Relaxed structures from a DFT study of Mo on Te's site beside a vacancy of Te in the same plane in free-standing monolayer 2H-MoTe2

They can include metastable forms and reference structures, such as a clean host or a free molecule. Learned potentials proposed many of the starting structures, and made any amorphous part.

A slab (Mo37Te70, charge -1, net moment 3 μB), relaxed in r2SCAN+rVV10:
107
Lattice="21.2375 0 0 -10.6187 18.3922 0 0 0 20" pbc="T T F"
Te -1.835 5.281 7.917
Te -3.566 8.262 8.239
Te -8.748 17.286 8.218
Te 1.746 5.082 8.257
Te 5.313 5.083 8.344
Te 15.87 5.121 8.256
Te 0.015 8.179 8.273
Te 3.544 8.194 8.305
Te 8.773 17.29 8.28
Te -0.173 1.969 8.362
Te 3.428 2.08 8.357
Te 7.038 2.058 8.435
Te 10.606 2.051 8.439
Te 14.18 2.059 8.418
Te 17.743 2.063 8.355
Te 8.833 5.101 8.433
Te 12.36 5.105 8.414
Te 7.056 8.157 8.441
Te 10.594 8.162 8.428
Te 14.136 8.177 8.38
Te 5.305 11.243 8.433
Te 8.828 11.224 8.43
Te 12.379 11.231 8.414
Te -5.305 11.262 8.375
Te -1.753 11.28 8.352
Te 1.782 11.253 8.404
Te -7.038 14.273 8.374
Te -3.518 14.329 8.405
Te 0.019 14.335 8.427
Te 3.549 14.32 8.443
Te 10.614 14.292 8.42
Te -5.311 17.396 8.419
Te -1.763 17.394 8.434
Te 5.325 17.38 8.429
Te 7.072 14.289 8.456
Te 1.788 17.393 8.455
Mo -0.148 5.931 9.892
Mo -3.524 6.141 9.907
Mo -1.75 3.558 9.954
Mo 3.522 6.142 10.044
Mo 10.653 18.135 9.998
Mo 3.451 0.029 10.141
Mo 1.493 3.087 10.068
Mo 16.016 3.144 10.117
Mo 1.77 9.142 10.13
Mo -5.296 9.197 10.133
Mo -1.765 9.178 10.072
Mo -8.795 15.316 10.148
Mo 7.07 0.018 10.217
Mo 10.621 0.018 10.238
Mo 14.207 0.026 10.227
Mo 5.206 3.078 10.184
Mo 8.825 3.07 10.23
Mo 12.396 3.076 10.215
Mo 7.033 6.093 10.209
Mo 10.605 6.125 10.225
Mo 14.185 6.123 10.156
Mo 5.253 9.179 10.199
Mo 8.835 9.187 10.228
Mo 12.383 9.183 10.2
Mo 7.075 12.241 10.24
Mo 10.608 12.244 10.21
Mo -7.066 12.254 10.19
Mo -3.524 12.26 10.173
Mo -0.004 12.262 10.186
Mo 3.539 12.264 10.222
Mo -5.311 15.321 10.189
Mo -1.763 15.343 10.218
Mo 1.785 15.338 10.237
Mo 5.315 15.348 10.24
Mo 8.856 15.371 10.201
Mo 7.136 18.38 10.195
Mo -0.705 1.716 11.282
Te -0.037 7.928 11.767
Te -3.471 8.071 11.838
Te 3.268 2.133 11.892
Te 17.885 2.179 11.914
Te 16.103 5.166 11.879
Te -1.762 11.167 11.938
Te -8.871 17.377 11.945
Te 6.991 2.07 11.993
Te 10.62 2.066 12.02
Te 14.258 2.12 11.959
Te 5.158 5.104 11.96
Te 8.812 5.11 12.018
Te 12.431 5.125 11.99
Te 3.452 8.077 11.951
Te 7.028 8.15 11.991
Te 10.619 8.168 12.013
Te 14.199 8.164 11.952
Te -5.281 11.207 11.96
Te 1.742 11.169 11.961
Te 5.282 11.207 12.015
Te 8.85 11.228 12.027
Te 12.402 11.231 11.99
Te -7.069 14.298 11.983
Te -3.541 14.296 11.985
Te 0 14.29 12.004
Te 3.546 14.302 12.029
Te 7.104 14.317 12.01
Te 10.655 14.322 11.961
Te -5.378 17.407 11.951
Te -1.784 17.384 12.019
Te 1.799 17.401 12.018
Te 5.361 17.414 12.021
Te 8.905 17.441 12.038
Te -0.004 4.307 12.083

A slab (Mo37Te70, charge -1, net moment 1 μB), relaxed in r2SCAN+rVV10:
107
Lattice="21.2375 0 0 -10.6187 18.3922 0 0 0 20" pbc="T T F"
Te -1.835 5.287 7.922
Te 1.74 5.087 8.248
Te -3.566 8.264 8.249
Te -8.748 17.287 8.222
Te 15.871 5.127 8.266
Te 0.014 8.189 8.275
Te 3.542 8.19 8.319
Te 8.769 17.292 8.285
Te -0.167 1.965 8.354
Te 3.43 2.085 8.359
Te 7.038 2.063 8.439
Te 10.604 2.055 8.449
Te 14.178 2.063 8.425
Te 17.74 2.067 8.36
Te 5.303 5.091 8.36
Te 8.829 5.106 8.443
Te 12.36 5.109 8.423
Te 7.056 8.16 8.446
Te 10.593 8.166 8.438
Te 14.136 8.18 8.39
Te 5.302 11.243 8.441
Te 8.828 11.226 8.438
Te 12.379 11.233 8.421
Te -5.305 11.264 8.385
Te -1.753 11.284 8.361
Te 1.779 11.256 8.41
Te -7.037 14.274 8.381
Te -3.519 14.332 8.412
Te 0.017 14.34 8.435
Te 10.614 14.295 8.427
Te -5.312 17.4 8.428
Te -1.764 17.398 8.441
Te 5.323 17.383 8.438
Te 3.547 14.323 8.45
Te 7.069 14.29 8.46
Te 1.786 17.397 8.462
Mo -1.739 3.55 9.946
Mo -0.145 5.942 9.893
Mo -3.521 6.145 9.919
Mo 10.652 18.135 10.001
Mo 3.445 0.035 10.146
Mo 1.491 3.098 10.062
Mo 16.015 3.15 10.122
Mo 3.499 6.136 10.057
Mo 1.77 9.148 10.137
Mo -5.296 9.198 10.143
Mo -1.767 9.182 10.08
Mo 7.07 0.025 10.225
Mo 10.62 0.021 10.246
Mo 14.204 0.03 10.234
Mo 5.207 3.079 10.191
Mo 8.82 3.074 10.239
Mo 12.395 3.081 10.223
Mo 7.029 6.102 10.219
Mo 10.604 6.129 10.234
Mo 14.184 6.126 10.166
Mo 5.255 9.178 10.207
Mo 8.832 9.191 10.236
Mo 12.383 9.188 10.209
Mo 7.074 12.244 10.246
Mo 10.608 12.245 10.217
Mo -7.068 12.257 10.198
Mo -3.524 12.265 10.182
Mo -0.004 12.266 10.194
Mo 3.535 12.267 10.229
Mo -8.794 15.32 10.154
Mo -5.312 15.324 10.197
Mo -1.765 15.347 10.226
Mo 1.783 15.343 10.244
Mo 5.313 15.349 10.246
Mo 8.852 15.373 10.206
Mo 7.137 18.385 10.203
Mo -0.712 1.722 11.275
Te -0.036 7.931 11.773
Te -3.471 8.075 11.849
Te 3.261 2.142 11.891
Te 17.886 2.181 11.927
Te 16.104 5.169 11.889
Te -1.762 11.171 11.946
Te 6.989 2.074 12.003
Te 10.618 2.07 12.027
Te 14.258 2.124 11.966
Te 5.151 5.107 11.965
Te 8.809 5.114 12.026
Te 12.43 5.128 12
Te 3.451 8.08 11.957
Te 7.027 8.154 12.003
Te 10.618 8.172 12.022
Te 14.199 8.167 11.962
Te -5.281 11.21 11.969
Te 1.741 11.173 11.969
Te 5.281 11.209 12.021
Te 8.849 11.232 12.035
Te 12.401 11.234 12
Te -7.069 14.301 11.991
Te -3.542 14.3 11.994
Te -0.001 14.295 12.012
Te 3.544 14.305 12.036
Te 7.102 14.319 12.017
Te 10.654 14.325 11.965
Te -8.873 17.381 11.95
Te -5.382 17.413 11.955
Te -1.787 17.389 12.026
Te 1.797 17.404 12.027
Te 5.358 17.416 12.025
Te 8.905 17.442 12.039
Te -0.006 4.309 12.078

A slab (Mo37Te70, charge -1, net moment 1 μB), relaxed in r2SCAN+rVV10:
107
Lattice="21.2375 0 0 -10.6187 18.3922 0 0 0 20" pbc="T T F"
Te -1.849 5.274 7.901
Te 1.78 5.164 7.966
Te 15.861 5.138 8.25
Te -3.601 8.246 8.239
Te -0.008 8.166 8.243
Te 3.464 2.067 8.337
Te 5.346 5.098 8.284
Te 3.568 8.146 8.298
Te 1.78 11.24 8.347
Te -1.77 11.267 8.334
Te -8.788 17.348 8.295
Te 8.781 17.314 8.274
Te 7.084 2.038 8.366
Te 10.622 2.045 8.395
Te 14.176 2.06 8.374
Te 17.774 2.066 8.369
Te 8.849 5.112 8.39
Te 12.367 5.117 8.386
Te 7.082 8.178 8.384
Te 10.604 8.182 8.414
Te 14.128 8.198 8.373
Te 5.311 11.241 8.408
Te 8.84 11.243 8.429
Te -5.319 11.277 8.385
Te 12.38 11.256 8.425
Te -7.053 14.3 8.394
Te -3.533 14.33 8.4
Te 0.013 14.315 8.409
Te 3.551 14.307 8.417
Te 7.08 14.295 8.446
Te -5.33 17.399 8.44
Te -1.761 17.378 8.404
Te 1.794 17.381 8.421
Te 5.339 17.378 8.424
Te 10.619 14.328 8.465
Te -0.033 2.189 8.81
Mo -0.04 5.835 9.776
Mo -3.522 6.101 9.911
Mo -2.01 3.704 10.042
Mo 3.449 5.961 9.952
Mo -1.808 9.164 10.048
Mo 5.267 3.059 10.113
Mo 15.986 3.131 10.098
Mo 2.005 3.542 10.111
Mo 14.175 6.137 10.142
Mo 1.777 9.138 10.067
Mo 15.92 9.204 10.135
Mo 10.571 18.116 10.079
Mo 7.09 0.03 10.192
Mo 10.627 0.011 10.199
Mo 14.202 0.036 10.197
Mo 3.457 0.072 10.178
Mo 8.837 3.07 10.18
Mo 12.397 3.077 10.178
Mo 7.046 6.125 10.154
Mo 10.611 6.13 10.195
Mo 5.298 9.165 10.158
Mo 8.832 9.189 10.21
Mo 12.383 9.197 10.2
Mo 0.005 12.228 10.157
Mo 3.523 12.243 10.19
Mo 7.069 12.247 10.229
Mo -7.071 12.279 10.208
Mo -3.521 12.266 10.17
Mo 10.608 12.253 10.224
Mo -5.311 15.323 10.205
Mo -1.765 15.337 10.199
Mo 1.787 15.328 10.207
Mo 5.309 15.331 10.224
Mo -8.775 15.356 10.191
Mo 8.821 15.4 10.22
Mo 7.15 18.364 10.202
Mo -0.857 1.742 11.348
Te -0.03 7.847 11.654
Te 3.452 7.98 11.829
Te -3.486 8.055 11.831
Te 14.227 2.116 11.939
Te 5.156 5.087 11.893
Te 16.088 5.154 11.871
Te -1.756 11.145 11.918
Te 1.746 11.124 11.931
Te 7.03 2.084 11.955
Te 10.621 2.065 11.976
Te 3.434 2.197 11.972
Te 17.78 2.17 11.96
Te 0.064 4.236 11.988
Te 8.805 5.113 11.969
Te 12.423 5.123 11.966
Te 7.033 8.145 11.975
Te 10.613 8.166 11.996
Te 14.188 8.168 11.956
Te -5.276 11.216 11.965
Te 5.267 11.185 11.986
Te 8.838 11.226 12.02
Te 12.4 11.238 12.002
Te -7.059 14.314 12.017
Te -3.527 14.295 11.986
Te 0.005 14.266 11.97
Te 3.533 14.278 12.002
Te 7.078 14.305 12.014
Te 10.642 14.34 11.964
Te -8.875 17.427 11.985
Te -5.349 17.426 11.951
Te -1.77 17.384 11.991
Te 1.797 17.393 11.983
Te 5.34 17.402 11.998
Te 8.871 17.44 12.099

A slab (Mo37Te70, charge -1, net moment 5 μB), relaxed in r2SCAN+rVV10:
107
Lattice="21.2375 0 0 -10.6187 18.3922 0 0 0 20" pbc="T T F"
Te -1.856 5.281 7.901
Te 1.75 5.113 8.175
Te 15.851 5.12 8.238
Te -3.57 8.261 8.236
Te -8.743 17.295 8.223
Te 5.308 5.073 8.319
Te 0.018 8.166 8.27
Te 3.547 8.212 8.286
Te 8.783 17.318 8.305
Te -0.164 2.016 8.417
Te 7.036 2.046 8.422
Te 10.601 2.046 8.428
Te 3.41 2.067 8.379
Te 14.173 2.055 8.411
Te 17.756 2.078 8.383
Te 8.825 5.098 8.421
Te 12.352 5.106 8.405
Te 7.055 8.16 8.424
Te 10.589 8.167 8.417
Te 14.132 8.184 8.373
Te 8.829 11.233 8.428
Te 12.378 11.239 8.414
Te -5.306 11.263 8.371
Te -1.751 11.27 8.355
Te 1.783 11.257 8.398
Te 5.31 11.252 8.428
Te -7.037 14.275 8.378
Te -3.514 14.319 8.408
Te 0.022 14.329 8.425
Te 3.556 14.325 8.445
Te 10.616 14.302 8.417
Te -5.296 17.38 8.407
Te -1.759 17.384 8.431
Te 5.331 17.388 8.43
Te 7.085 14.307 8.464
Te 1.79 17.389 8.454
Mo -0.146 5.891 9.865
Mo 17.688 6.13 9.895
Mo -1.777 3.617 10
Mo 3.516 6.153 10.009
Mo 10.681 18.145 10.014
Mo 1.522 3.231 10.071
Mo 15.997 3.154 10.113
Mo 14.179 6.128 10.146
Mo 1.773 9.144 10.121
Mo -5.301 9.2 10.13
Mo -1.76 9.161 10.07
Mo -7.139 18.382 10.149
Mo 7.072 0.007 10.213
Mo 10.621 0.017 10.232
Mo 14.207 0.027 10.227
Mo 5.203 3.07 10.168
Mo 8.818 3.066 10.217
Mo 12.386 3.075 10.204
Mo 7.021 6.096 10.19
Mo 10.596 6.129 10.213
Mo 5.258 9.179 10.187
Mo 8.83 9.189 10.218
Mo 12.377 9.185 10.193
Mo -3.525 12.248 10.174
Mo 7.077 12.247 10.238
Mo -7.061 12.253 10.191
Mo 0 12.257 10.186
Mo 3.54 12.264 10.22
Mo 10.607 12.254 10.209
Mo -8.797 15.317 10.153
Mo -5.304 15.32 10.191
Mo -1.756 15.334 10.217
Mo 1.785 15.334 10.237
Mo 5.316 15.36 10.244
Mo 8.879 15.384 10.207
Mo 7.118 18.389 10.216
Mo -0.761 1.709 11.308
Te -0.027 7.896 11.755
Te -3.476 8.06 11.828
Te 3.261 2.13 11.873
Te 17.848 2.202 11.935
Te 5.14 5.102 11.935
Te 16.084 5.17 11.879
Te 3.453 8.075 11.934
Te 14.191 8.166 11.946
Te -1.759 11.153 11.935
Te 6.986 2.069 11.981
Te 10.612 2.067 12.012
Te 14.243 2.123 11.955
Te 8.799 5.11 12
Te 12.421 5.127 11.977
Te 7.025 8.145 11.98
Te 10.611 8.168 12.005
Te -5.281 11.203 11.965
Te 1.746 11.166 11.959
Te 5.286 11.206 12.009
Te 8.849 11.229 12.022
Te 12.4 11.232 11.986
Te -7.065 14.298 11.984
Te -3.535 14.286 11.984
Te 0.003 14.284 12.006
Te 3.549 14.302 12.028
Te 7.112 14.327 12.007
Te 10.661 14.324 11.971
Te -8.856 17.375 11.957
Te -5.356 17.393 11.965
Te -1.78 17.38 12.014
Te 1.796 17.4 12.015
Te 5.35 17.417 12.036
Te 0.036 4.274 12.099
Te 8.914 17.461 12.055

A slab (Mo37Te70, charge -1, net moment 3 μB), relaxed in HSE06:
107
Lattice="21.0747 0 0 -10.5374 18.2512 0 0 0 20" pbc="T T F"
Te -1.828 5.247 7.933
Te -3.539 8.215 8.235
Te -8.681 17.147 8.22
Te 1.724 5.039 8.257
Te 5.269 5.036 8.347
Te 15.741 5.076 8.254
Te 0.012 8.126 8.278
Te 3.511 8.134 8.307
Te 8.706 17.154 8.288
Te -0.175 1.952 8.376
Te 6.983 2.039 8.437
Te 10.523 2.033 8.439
Te 14.071 2.042 8.421
Te 17.609 2.05 8.368
Te 3.402 2.059 8.362
Te 8.762 5.058 8.43
Te 12.261 5.062 8.412
Te 6.998 8.092 8.439
Te 10.509 8.097 8.423
Te 14.026 8.114 8.379
Te 8.758 11.135 8.426
Te 12.282 11.143 8.411
Te -5.266 11.181 8.372
Te -1.74 11.201 8.354
Te 1.767 11.17 8.408
Te 5.262 11.157 8.431
Te -6.981 14.161 8.371
Te -3.49 14.22 8.405
Te 0.019 14.229 8.427
Te 3.522 14.211 8.444
Te 10.532 14.18 8.421
Te 5.286 17.246 8.431
Te -5.27 17.26 8.422
Te -1.748 17.26 8.434
Te 7.017 14.177 8.456
Te 1.776 17.26 8.458
Mo -0.15 5.901 9.889
Mo -3.517 6.113 9.903
Mo -1.731 3.537 9.954
Mo 3.489 6.095 10.042
Mo 10.573 17.988 10.001
Mo 3.423 0.022 10.137
Mo 1.488 3.056 10.068
Mo 15.888 3.121 10.117
Mo 14.071 6.074 10.146
Mo -5.259 9.134 10.123
Mo -1.752 9.118 10.07
Mo 1.752 9.077 10.128
Mo -8.724 15.189 10.141
Mo 7.018 0.015 10.212
Mo 10.539 0.017 10.232
Mo 14.101 0.026 10.223
Mo 5.165 3.044 10.182
Mo 8.756 3.046 10.223
Mo 12.297 3.051 10.207
Mo 6.98 6.044 10.2
Mo 10.52 6.078 10.215
Mo 5.212 9.109 10.19
Mo 8.765 9.115 10.217
Mo 12.284 9.111 10.188
Mo 7.021 12.143 10.231
Mo 10.524 12.145 10.2
Mo -7.014 12.16 10.18
Mo -3.499 12.169 10.166
Mo -0.006 12.174 10.182
Mo 3.513 12.173 10.216
Mo -5.271 15.199 10.182
Mo -1.748 15.227 10.212
Mo 1.771 15.221 10.231
Mo 5.273 15.229 10.234
Mo 8.788 15.246 10.197
Mo 7.081 18.233 10.195
Mo -0.699 1.703 11.281
Te -0.042 7.88 11.76
Te -3.454 8.026 11.828
Te 3.248 2.103 11.885
Te 14.143 2.103 11.949
Te 17.737 2.158 11.902
Te 5.123 5.062 11.946
Te 15.968 5.132 11.867
Te 3.427 8.022 11.941
Te 14.087 8.102 11.933
Te -5.244 11.123 11.945
Te -1.751 11.09 11.927
Te 1.729 11.09 11.949
Te 10.575 14.204 11.945
Te -8.796 17.227 11.935
Te -5.336 17.268 11.937
Te 6.941 2.05 11.981
Te 10.536 2.05 12.007
Te 8.743 5.07 12.003
Te 12.331 5.086 11.974
Te 6.972 8.085 11.973
Te 10.535 8.105 11.996
Te 5.242 11.119 12
Te 8.781 11.137 12.011
Te 12.305 11.141 11.972
Te -7.012 14.182 11.97
Te -3.513 14.186 11.971
Te 0 14.185 11.993
Te 3.519 14.193 12.017
Te 7.048 14.201 11.996
Te -1.77 17.25 12.007
Te 1.785 17.268 12.005
Te 5.318 17.276 12.011
Te 8.835 17.296 12.027
Te 0.006 4.288 12.067

A slab (Mo37Te70, charge -1, net moment 1 μB), relaxed in HSE06:
107
Lattice="21.0747 0 0 -10.5374 18.2512 0 0 0 20" pbc="T T F"
Te -1.841 5.247 7.943
Te 1.792 5.08 8.133
Te 3.477 2.028 8.298
Te 5.316 5.046 8.31
Te 15.724 5.095 8.259
Te 0.003 8.123 8.267
Te 3.534 8.116 8.305
Te -3.565 8.204 8.252
Te -8.7 17.19 8.274
Te 8.706 17.167 8.286
Te 7.029 2.026 8.401
Te 10.532 2.026 8.419
Te 14.047 2.04 8.394
Te 17.581 2.036 8.361
Te 8.786 5.069 8.41
Te 12.265 5.074 8.406
Te 7.022 8.108 8.417
Te 10.52 8.116 8.427
Te 14.019 8.132 8.384
Te -5.274 11.193 8.393
Te -1.749 11.188 8.351
Te 1.767 11.16 8.383
Te 5.27 11.158 8.428
Te 8.771 11.153 8.434
Te 12.285 11.163 8.427
Te -6.982 14.177 8.383
Te -3.493 14.217 8.408
Te 0.015 14.211 8.427
Te 3.518 14.197 8.432
Te -1.744 17.246 8.418
Te 1.774 17.247 8.443
Te 5.281 17.233 8.429
Te 7.019 14.18 8.452
Te 10.544 14.214 8.47
Te -5.279 17.258 8.451
Te -0.115 2.091 8.696
Mo -0.075 5.863 9.829
Mo 17.545 6.079 9.92
Mo -2.031 3.629 10.026
Mo 3.509 6.015 10.001
Mo 10.529 17.968 10.049
Mo 5.212 3.03 10.141
Mo 15.841 3.106 10.109
Mo 1.883 3.241 10.085
Mo -5.277 9.14 10.137
Mo -1.78 9.111 10.067
Mo 1.762 9.078 10.103
Mo 7.044 0.022 10.202
Mo 10.54 0.008 10.215
Mo 14.09 0.03 10.208
Mo 3.426 0.078 10.164
Mo 8.773 3.052 10.2
Mo 12.291 3.05 10.193
Mo 7.004 6.058 10.177
Mo 10.527 6.085 10.208
Mo 14.062 6.089 10.15
Mo 5.242 9.102 10.175
Mo 8.768 9.124 10.217
Mo 12.288 9.126 10.201
Mo 0 12.148 10.174
Mo -7.019 12.185 10.202
Mo -3.491 12.174 10.175
Mo 3.503 12.161 10.205
Mo 7.023 12.154 10.233
Mo 10.529 12.152 10.218
Mo -8.681 15.23 10.175
Mo -5.267 15.187 10.199
Mo -1.75 15.224 10.209
Mo 1.774 15.211 10.22
Mo 5.264 15.21 10.23
Mo 8.75 15.273 10.213
Mo 7.069 18.217 10.195
Mo -0.851 1.751 11.283
Te -0.033 7.838 11.709
Te -3.467 8.013 11.83
Te 14.105 2.094 11.946
Te 5.148 5.05 11.915
Te 15.951 5.116 11.872
Te 3.438 7.974 11.883
Te -1.746 11.074 11.929
Te 1.733 11.064 11.943
Te 10.572 14.233 11.94
Te -5.317 17.279 11.932
Te 10.536 2.045 11.988
Te 3.405 2.138 11.973
Te 6.976 2.059 11.963
Te 17.616 2.126 11.955
Te 0.027 4.208 11.971
Te 8.75 5.074 11.986
Te 12.326 5.085 11.97
Te 6.983 8.084 11.971
Te 10.534 8.109 11.996
Te 14.078 8.109 11.951
Te -5.241 11.134 11.956
Te 5.238 11.109 11.989
Te 8.779 11.143 12.018
Te 12.305 11.153 11.993
Te -6.999 14.196 12.009
Te -3.5 14.185 11.984
Te 0.003 14.167 11.979
Te 3.508 14.175 12.01
Te 7.028 14.197 12.01
Te -1.758 17.248 12.002
Te -8.798 17.272 11.963
Te 1.782 17.259 11.99
Te 5.296 17.261 12.001
Te 8.817 17.306 12.057

A slab (Mo37Te70, charge -1, net moment 5 μB), relaxed in HSE06:
107
Lattice="21.0747 0 0 -10.5374 18.2512 0 0 0 20" pbc="T T F"
Te -1.846 5.236 7.934
Te 1.736 5.066 8.195
Te 15.726 5.067 8.246
Te -3.542 8.217 8.237
Te -8.696 17.173 8.245
Te 3.424 2.049 8.35
Te 5.277 5.034 8.335
Te 0.015 8.115 8.28
Te 3.515 8.147 8.296
Te 8.683 17.159 8.293
Te 6.999 2.03 8.426
Te 10.527 2.027 8.438
Te 14.071 2.037 8.422
Te 17.632 2.057 8.412
Te 8.768 5.059 8.418
Te 12.26 5.062 8.41
Te 7.001 8.099 8.427
Te 10.511 8.105 8.42
Te 14.026 8.119 8.375
Te 8.759 11.145 8.424
Te -5.27 11.188 8.379
Te -1.742 11.193 8.362
Te 1.762 11.168 8.411
Te 5.26 11.16 8.435
Te 12.283 11.155 8.414
Te -6.981 14.172 8.375
Te -3.492 14.218 8.416
Te 0.015 14.223 8.436
Te 3.515 14.208 8.448
Te 10.532 14.2 8.442
Te 5.285 17.246 8.449
Te -5.277 17.26 8.441
Te -1.748 17.253 8.437
Te -0.167 1.993 8.473
Te 7.007 14.179 8.461
Te 1.776 17.255 8.466
Mo -0.143 5.874 9.875
Mo 17.533 6.106 9.894
Mo -1.769 3.597 10.021
Mo 3.487 6.106 10.019
Mo 10.533 17.961 10.022
Mo 15.876 3.121 10.126
Mo 1.61 3.163 10.067
Mo 14.07 6.078 10.143
Mo -5.263 9.137 10.125
Mo -1.745 9.104 10.074
Mo 1.752 9.072 10.128
Mo 3.42 0.046 10.156
Mo 7.026 0.017 10.216
Mo 10.536 0.013 10.235
Mo 14.096 0.028 10.233
Mo 5.18 3.029 10.17
Mo 8.759 3.049 10.216
Mo 12.298 3.05 10.206
Mo 6.988 6.051 10.185
Mo 10.519 6.08 10.208
Mo 5.215 9.104 10.185
Mo 8.763 9.122 10.211
Mo 12.287 9.117 10.186
Mo 7.021 12.144 10.233
Mo 10.522 12.148 10.203
Mo -7.015 12.172 10.187
Mo -3.5 12.164 10.175
Mo -0.008 12.167 10.19
Mo 3.506 12.169 10.221
Mo -8.702 15.208 10.156
Mo -5.273 15.194 10.195
Mo -1.749 15.225 10.221
Mo 1.768 15.214 10.24
Mo 5.26 15.22 10.244
Mo 8.766 15.255 10.206
Mo 7.077 18.225 10.222
Mo -0.762 1.674 11.331
Te -0.036 7.851 11.764
Te -3.458 8.018 11.823
Te 3.286 2.126 11.91
Te 17.701 2.164 11.947
Te 5.126 5.067 11.92
Te 15.958 5.134 11.873
Te 3.429 8.016 11.935
Te 14.083 8.105 11.934
Te -1.752 11.078 11.934
Te 10.573 14.214 11.941
Te -8.807 17.245 11.948
Te -5.333 17.273 11.942
Te 6.952 2.055 11.981
Te 10.535 2.052 12.004
Te 14.132 2.104 11.957
Te 8.743 5.075 11.995
Te 12.327 5.09 11.969
Te 6.976 8.084 11.968
Te 10.533 8.108 11.988
Te -5.249 11.124 11.951
Te 1.727 11.082 11.954
Te 5.241 11.113 11.998
Te 8.78 11.139 12.013
Te 12.302 11.145 11.975
Te -7.011 14.188 11.99
Te -3.512 14.182 11.981
Te -0.004 14.178 12.002
Te 3.51 14.184 12.028
Te 7.036 14.194 12.006
Te -1.769 17.249 12.015
Te 1.78 17.264 12.011
Te 5.305 17.267 12.026
Te 0.07 4.237 12.057
Te 8.821 17.28 12.066

A slab (Mo37Te70, charge -1, net moment 1 μB), relaxed in HSE06:
107
Lattice="21.0747 0 0 -10.5374 18.2512 0 0 0 20" pbc="T T F"
Te -1.83 5.246 7.939
Te -3.538 8.216 8.24
Te -8.68 17.145 8.223
Te 1.717 5.043 8.255
Te 15.743 5.078 8.263
Te 0.011 8.131 8.278
Te 3.509 8.13 8.317
Te 8.705 17.156 8.293
Te -0.165 1.942 8.371
Te 6.983 2.041 8.441
Te 10.522 2.035 8.446
Te 14.07 2.044 8.426
Te 3.405 2.059 8.364
Te 17.609 2.051 8.374
Te 5.258 5.04 8.361
Te 8.758 5.06 8.436
Te 12.26 5.063 8.418
Te 6.997 8.091 8.443
Te 10.508 8.097 8.428
Te 14.026 8.114 8.382
Te 8.757 11.134 8.429
Te 12.281 11.142 8.412
Te -5.265 11.181 8.376
Te -1.738 11.203 8.358
Te 1.765 11.171 8.411
Te 5.26 11.155 8.435
Te -6.981 14.161 8.373
Te -3.489 14.222 8.408
Te 0.019 14.232 8.432
Te 3.522 14.213 8.448
Te 10.532 14.179 8.422
Te 5.287 17.25 8.439
Te -5.27 17.262 8.426
Te -1.748 17.262 8.438
Te 7.016 14.177 8.459
Te 1.775 17.262 8.463
Mo -1.709 3.52 9.947
Mo -0.154 5.91 9.892
Mo -3.513 6.122 9.911
Mo 10.575 17.984 10.006
Mo 3.421 0.022 10.14
Mo 1.49 3.058 10.064
Mo 15.885 3.122 10.123
Mo 3.47 6.092 10.053
Mo -5.258 9.134 10.127
Mo -1.752 9.121 10.074
Mo 1.752 9.08 10.133
Mo -8.725 15.187 10.144
Mo 7.018 0.017 10.217
Mo 10.539 0.018 10.237
Mo 14.099 0.027 10.229
Mo 5.165 3.042 10.189
Mo 8.753 3.047 10.229
Mo 12.297 3.052 10.214
Mo 6.976 6.048 10.207
Mo 10.518 6.079 10.22
Mo 14.07 6.077 10.151
Mo 5.213 9.108 10.195
Mo 8.764 9.116 10.221
Mo 12.284 9.112 10.192
Mo 7.02 12.143 10.234
Mo 10.523 12.145 10.202
Mo -7.015 12.159 10.182
Mo -3.499 12.171 10.17
Mo -0.005 12.177 10.186
Mo 3.512 12.173 10.22
Mo -5.271 15.2 10.185
Mo -1.749 15.229 10.216
Mo 1.771 15.223 10.236
Mo 5.274 15.23 10.238
Mo 8.789 15.245 10.199
Mo 7.083 18.236 10.203
Mo -0.695 1.695 11.287
Te -0.042 7.883 11.765
Te -3.454 8.032 11.835
Te 3.244 2.103 11.886
Te 17.743 2.161 11.91
Te 15.969 5.136 11.872
Te 3.427 8.024 11.945
Te 14.087 8.104 11.937
Te -5.245 11.125 11.948
Te -1.75 11.093 11.931
Te 10.575 14.203 11.948
Te -8.795 17.224 11.939
Te -5.336 17.269 11.94
Te 6.94 2.051 11.989
Te 10.535 2.052 12.012
Te 14.143 2.104 11.956
Te 5.116 5.062 11.951
Te 8.741 5.072 12.008
Te 12.33 5.088 11.979
Te 6.972 8.087 11.98
Te 10.534 8.106 12
Te 1.728 11.092 11.953
Te 5.242 11.12 12.004
Te 8.781 11.138 12.014
Te 12.304 11.141 11.975
Te -7.012 14.182 11.972
Te -3.514 14.188 11.976
Te -0.001 14.187 11.998
Te 3.519 14.194 12.02
Te 7.048 14.201 11.999
Te -1.77 17.251 12.012
Te 1.784 17.268 12.011
Te 5.317 17.277 12.016
Te 8.836 17.292 12.029
Te 0.008 4.285 12.061
